Relaxed structures: Fddd TiSi2(111) on P4/nmm SnO(001)

4 cells of TiSi2(111) on 6 of SnO(001), with [2-1-1] along [100]; the film is strained by +0.3% and −4.1% in the plane and +1.3% along its normal. The learned potential PET-MAD placed the film on the substrate, for up to three pairs of terminations. DFT then relaxed up to 6 Å on each side of the interface, with the rest of the substrate held and the rest of the film rigid, and the same atoms of each slab alone.

The strained slab of Fddd TiSi2(111) alone (64 Si and 32 Ti atoms), relaxed in r2SCAN+rVV10:
96
Lattice="7.5945 0 0 0 11.3917 0 0 0 28" pbc="T T F"
Si 0.128 0.744 6.941
Si 3.926 3.592 6.941
Si 0.129 6.44 6.941
Si 3.926 9.288 6.941
Si 4.088 1.312 7.549
Si 0.291 4.16 7.549
Si 4.088 7.008 7.549
Si 0.291 9.856 7.549
Ti 1.818 2.322 7.921
Ti 5.615 5.17 7.921
Ti 1.818 8.018 7.921
Ti 5.615 10.866 7.921
Ti 6.303 2.398 8.706
Ti 2.506 5.246 8.706
Ti 6.303 8.094 8.706
Ti 2.506 10.942 8.706
Si 0.222 0.472 9.298
Si 4.019 3.32 9.298
Si 0.222 6.168 9.298
Si 4.019 9.016 9.298
Si 4.745 0.526 10.037
Si 0.948 3.374 10.037
Si 4.745 6.222 10.037
Si 0.948 9.07 10.037
Si 2.505 1.479 10.393
Si 6.302 4.327 10.393
Si 2.505 7.175 10.393
Si 6.302 10.023 10.393
Si 7.022 1.572 11.314
Si 3.224 4.42 11.314
Si 7.022 7.268 11.314
Si 3.224 10.116 11.314
Ti 4.716 2.451 11.662
Ti 0.919 5.3 11.662
Ti 4.716 8.147 11.662
Ti 0.919 10.995 11.662
Ti 1.669 2.534 12.569
Ti 5.466 5.382 12.569
Ti 1.669 8.23 12.569
Ti 5.466 11.078 12.569
Si 3.172 0.59 12.928
Si 6.969 3.438 12.928
Si 3.172 6.286 12.928
Si 6.969 9.134 12.928
Si 0.129 0.638 13.833
Si 3.926 3.486 13.833
Si 0.129 6.334 13.833
Si 3.926 9.182 13.833
Si 5.462 1.611 14.168
Si 1.665 4.459 14.168
Si 5.462 7.307 14.168
Si 1.665 10.155 14.168
Si 2.418 1.655 15.066
Si 6.215 4.503 15.066
Si 2.418 7.351 15.066
Si 6.215 10.199 15.066
Ti 0.123 2.564 15.431
Ti 3.921 5.412 15.431
Ti 0.123 8.26 15.431
Ti 3.921 11.108 15.431
Ti 4.661 2.642 16.304
Ti 0.864 5.49 16.304
Ti 4.661 8.338 16.304
Ti 0.864 11.186 16.304
Si 6.151 0.656 16.657
Si 2.354 3.504 16.657
Si 6.151 6.352 16.657
Si 2.354 9.2 16.657
Si 3.111 0.775 17.59
Si 6.908 3.623 17.59
Si 3.111 6.471 17.59
Si 6.908 9.319 17.59
Si 0.838 1.725 17.934
Si 4.635 4.573 17.934
Si 0.838 7.421 17.934
Si 4.635 10.269 17.934
Si 5.402 1.809 18.634
Si 1.605 4.657 18.634
Si 5.402 7.505 18.634
Si 1.605 10.353 18.634
Ti 3.077 2.693 19.269
Ti 6.874 5.541 19.269
Ti 3.077 8.389 19.269
Ti 6.874 11.236 19.269
Ti 7.561 2.78 20.03
Ti 3.764 5.628 20.03
Ti 7.561 8.476 20.03
Ti 3.764 11.324 20.03
Si 1.516 0.964 20.452
Si 5.313 3.812 20.452
Si 1.516 6.66 20.452
Si 5.313 9.508 20.452
Si 5.455 1.518 20.974
Si 1.657 4.366 20.974
Si 5.455 7.214 20.974
Si 1.657 10.062 20.974
